Relaxed surfaces of Bi2SO6 (C2/c)

Miller indices refer to the conventional cell with roughly a = 14.2 Å, b = 4.2 Å, c = 8.2 Å, beta = 106.8°. A slab's termination, or an adsorbate's site, needn't be the most stable one. Unless it was free, the lattice is the bulk crystal's, which may come from another functional.

A (100) slab (12 Bi, 36 O and 6 S atoms), relaxed in r2SCAN+rVV10 with the first 22 atoms held:
54
Lattice="4.1946 0 0 0 8.1481 0 0 0 34.7915" pbc="T T F"
O 2.196 0.014 13.962
O 4.096 2.025 14.03
O 1.999 4.088 13.962
O 0.099 6.099 14.03
Bi 2.117 2.034 15.12
Bi 2.078 6.108 15.12
O 3.589 3.999 16.168
O 0.606 8.073 16.168
O 3.123 1.201 17.308
O 1.072 5.275 17.308
S 3.983 0.002 17.396
S 0.212 4.076 17.396
O 1.072 2.876 17.484
O 3.123 6.95 17.484
O 0.606 0.079 18.623
O 3.589 4.153 18.623
Bi 2.078 2.044 19.672
Bi 2.117 6.118 19.672
O 0.099 2.053 20.762
O 1.999 4.064 20.829
O 4.096 6.127 20.762
O 2.196 8.138 20.829
O 1.415 2.641 7.354
Bi 1.333 0.501 8.04
O 3.462 1.213 8.047
Bi 3.399 3.346 8.034
O 2.641 5.721 9.139
O 1.183 1.736 9.819
O 1.072 7.244 10.128
O 3.091 3.12 10.296
S 1.866 6.003 10.365
O 0.95 4.868 10.645
S 2.282 1.967 10.788
O 3.104 0.777 10.908
O 2.703 6.189 11.592
O 1.677 2.306 12.075
Bi 0.059 4.14 12.835
Bi 4.152 8.136 12.895
Bi 0.043 4.09 21.896
Bi 4.136 8.085 21.956
O 2.518 1.771 22.716
O 1.492 6.037 23.2
O 1.091 3.301 23.884
S 1.913 2.11 24.003
O 3.244 7.358 24.147
S 2.329 6.222 24.426
O 1.104 0.958 24.495
O 3.122 4.982 24.663
O 3.012 2.342 24.972
O 1.554 6.504 25.652
O 0.733 2.864 26.745
Bi 0.795 0.732 26.757
Bi 2.862 3.577 26.752
O 2.779 1.437 27.437
